Relaxed structures: C2/m TaAs2(20-1) on I4/mmm Ba2HfS4(001)

4 cells of TaAs2(20-1) on 4 of Ba2HfS4(001), with [010] along [1-10]; the film is strained by +2.3% and +2.2% in the plane and −0.8% along its normal. The learned potential PET-MAD placed the film on the substrate, for up to three pairs of terminations. DFT then relaxed up to 6 Å on each side of the interface, with the rest of the substrate held and the rest of the film rigid, and the same atoms of each slab alone.

The interface (48 As, 24 Ba, 12 Hf, 48 S and 24 Ta atoms), relaxed in r2SCAN+rVV10:
156
Lattice="4.9221 4.9221 0 -9.8442 9.8442 0 0 0 48" pbc="T T F"
S -0.003 4.919 6.546
S 4.919 4.919 6.546
S -4.925 9.841 6.546
S -0.003 9.841 6.546
Ba -2.458 2.459 6.965
Ba -7.38 7.381 6.965
Ba -2.458 7.381 6.965
Ba -7.38 12.303 6.965
S 0.004 2.459 9.106
Hf -4.921 4.92 9.065
S -2.46 4.919 9.105
Hf 0.001 4.92 9.065
S 2.462 4.919 9.105
S -4.918 7.381 9.106
S 0.004 7.381 9.106
Hf -9.843 9.842 9.065
S -7.382 9.841 9.105
Hf -4.921 9.842 9.065
S -2.46 9.841 9.105
S -4.918 12.303 9.106
Ba -2.461 2.461 11.339
Ba 2.461 2.461 11.339
Ba -7.383 7.383 11.339
Ba -2.461 7.383 11.339
S 0 0 11.658
S -4.922 4.922 11.658
S 0 4.922 11.658
S -4.922 9.844 11.658
S -2.461 2.461 14.414
S 2.461 2.461 14.414
S -7.383 7.383 14.414
S -2.461 7.383 14.414
Ba 0 0 14.732
Ba -4.922 4.922 14.732
Ba 0 4.922 14.732
Ba -4.922 9.844 14.732
Hf -2.461 2.461 16.97
S 0 2.461 16.97
Hf 2.461 2.461 16.97
S -2.461 4.922 16.97
S 2.461 4.922 16.97
Hf -7.383 7.383 16.97
S -4.922 7.383 16.97
Hf -2.461 7.383 16.97
S 0 7.383 16.97
S -7.383 9.844 16.97
S -2.461 9.844 16.97
S -4.922 12.305 16.97
Ba 0 0 19.208
Ba -4.922 4.922 19.208
Ba 0 4.922 19.208
Ba -4.922 9.844 19.208
S -2.461 2.461 19.527
S 2.461 2.461 19.527
S -7.383 7.383 19.527
S -2.461 7.383 19.527
S 0 0 22.282
S -4.922 4.922 22.282
S 0 4.922 22.282
S -4.922 9.844 22.282
Ba -2.461 2.461 22.601
Ba 2.461 2.461 22.601
Ba -7.383 7.383 22.601
Ba -2.461 7.383 22.601
S 2.459 4.92 24.664
S -4.918 7.383 24.673
S -0.024 2.434 24.85
Hf 4.876 4.9 24.841
Hf -4.902 4.964 24.839
S -2.437 9.866 24.847
S -2.442 4.932 24.877
Hf 0.02 4.925 24.861
S 0.005 7.419 24.914
S -7.423 9.832 24.905
Hf -4.929 9.826 24.857
S -4.934 12.286 24.867
Ba 2.408 2.464 26.977
Ba -2.481 7.443 26.987
Ba -7.355 7.366 27.072
Ba 2.469 7.36 27.075
S 0.275 4.873 27.31
S -4.889 9.59 27.303
S 4.502 4.752 27.51
S -4.766 5.328 27.516
As -1.875 5.527 29.689
As 0.488 7.888 29.686
As -7.927 9.316 29.69
As -5.568 11.679 29.697
As -0.734 2.158 29.836
As -2.198 10.538 29.83
As 1.557 4.591 29.987
As -4.628 8.245 29.993
Ta 4.21 4.474 30.41
Ta -4.512 5.596 30.41
Ta 1.739 1.955 30.634
Ta -1.997 8.066 30.635
Ta -2.487 3.66 31.538
Ta -3.699 12.29 31.539
Ta -0.014 6.084 31.607
Ta -6.124 9.819 31.611
As 0.143 3.432 32.147
As 2.675 5.949 32.078
As -5.989 7.13 32.078
As -3.473 9.659 32.149
As -2.652 6.214 32.419
As -0.142 8.712 32.417
As -8.754 9.946 32.418
As -6.255 12.456 32.419
As -2.671 3.853 34.281
As -0.205 6.31 34.292
As -6.351 10.009 34.293
As -3.894 12.473 34.281
As 0.693 2.959 34.515
As 3.154 5.42 34.515
As -5.46 6.651 34.515
As -2.998 9.112 34.515
Ta -2.832 6.479 35.105
Ta -0.371 8.941 35.105
Ta -8.985 10.171 35.105
Ta -6.524 12.632 35.105
Ta -0.807 4.46 36.185
Ta 1.654 6.921 36.185
Ta -6.959 8.152 36.185
Ta -4.498 10.613 36.185
As -0.644 1.823 36.777
As 1.817 4.284 36.777
As -4.336 7.975 36.777
As -1.875 10.437 36.777
As -3.447 4.642 36.998
As -0.986 7.103 36.998
As -7.139 10.795 36.998
As -4.678 13.256 36.998
As -1.006 4.658 38.855
As 1.455 7.119 38.855
As -7.158 8.35 38.855
As -4.697 10.811 38.855
As -0.109 1.3 39.147
As 2.352 3.762 39.147
As -3.801 7.453 39.147
As -1.34 9.914 39.147
Ta -3.634 4.827 39.724
Ta -1.173 7.288 39.724
Ta -7.325 10.979 39.724
Ta -4.864 13.44 39.724
Ta -1.618 2.814 40.718
Ta 0.843 5.275 40.718
Ta -5.31 8.967 40.718
Ta -2.849 11.428 40.718
As 0.962 2.702 41.359
As 3.423 5.163 41.359
As -5.191 6.393 41.359
As -2.73 8.854 41.359
As -1.709 5.364 41.594
As 0.752 7.825 41.594
As -7.861 9.055 41.594
As -5.4 11.517 41.594

The strained slab of C2/m TaAs2(20-1) alone (48 As and 24 Ta atoms), relaxed in r2SCAN+rVV10:
72
Lattice="4.9221 4.9221 0 -9.8442 9.8442 0 0 0 25.6" pbc="T T F"
As -1.82 5.453 6.828
As 0.641 7.914 6.828
As -7.973 9.145 6.827
As -5.511 11.606 6.827
As -0.802 1.975 7.073
As 1.659 4.436 7.072
As -4.494 8.128 7.071
As -2.033 10.589 7.075
Ta 1.795 1.839 7.739
Ta 4.256 4.3 7.738
Ta -4.358 5.53 7.738
Ta -1.897 7.991 7.739
Ta -2.393 3.566 8.728
Ta 0.068 6.027 8.728
Ta -6.084 9.719 8.728
Ta -3.624 12.18 8.728
As 0.256 3.377 9.246
As 2.717 5.838 9.246
As -5.896 7.07 9.246
As -3.436 9.53 9.246
As -2.523 6.156 9.589
As -0.062 8.617 9.589
As -8.675 9.848 9.589
As -6.214 12.309 9.589
As -2.578 3.752 11.446
As -0.117 6.214 11.446
As -6.27 9.905 11.446
As -3.809 12.366 11.446
As 0.78 2.857 11.677
As 3.241 5.318 11.677
As -5.373 6.549 11.677
As -2.912 9.01 11.677
Ta -2.745 6.378 12.267
Ta -0.284 8.839 12.267
Ta -8.898 10.069 12.267
Ta -6.437 12.53 12.267
Ta -0.72 4.359 13.347
Ta 1.741 6.82 13.347
Ta -6.873 8.05 13.347
Ta -4.412 10.511 13.347
As -0.558 1.721 13.939
As 1.903 4.182 13.939
As -4.249 7.874 13.939
As -1.788 10.335 13.939
As -3.361 4.54 14.16
As -0.9 7.001 14.16
As -7.052 10.693 14.16
As -4.591 13.154 14.16
As -0.919 4.556 16.016
As 1.542 7.018 16.016
As -7.072 8.248 16.016
As -4.611 10.709 16.016
As -0.023 1.199 16.309
As 2.438 3.66 16.309
As -3.714 7.351 16.309
As -1.253 9.812 16.309
Ta -3.547 4.725 16.886
Ta -1.086 7.186 16.886
Ta -7.239 10.877 16.886
Ta -4.778 13.338 16.886
Ta -1.532 2.712 17.88
Ta 0.929 5.174 17.88
Ta -5.223 8.865 17.88
Ta -2.762 11.326 17.88
As 1.048 2.6 18.521
As 3.509 5.061 18.521
As -5.104 6.291 18.521
As -2.643 8.752 18.521
As -1.622 5.262 18.756
As 0.839 7.723 18.756
As -7.775 8.954 18.756
As -5.314 11.415 18.756
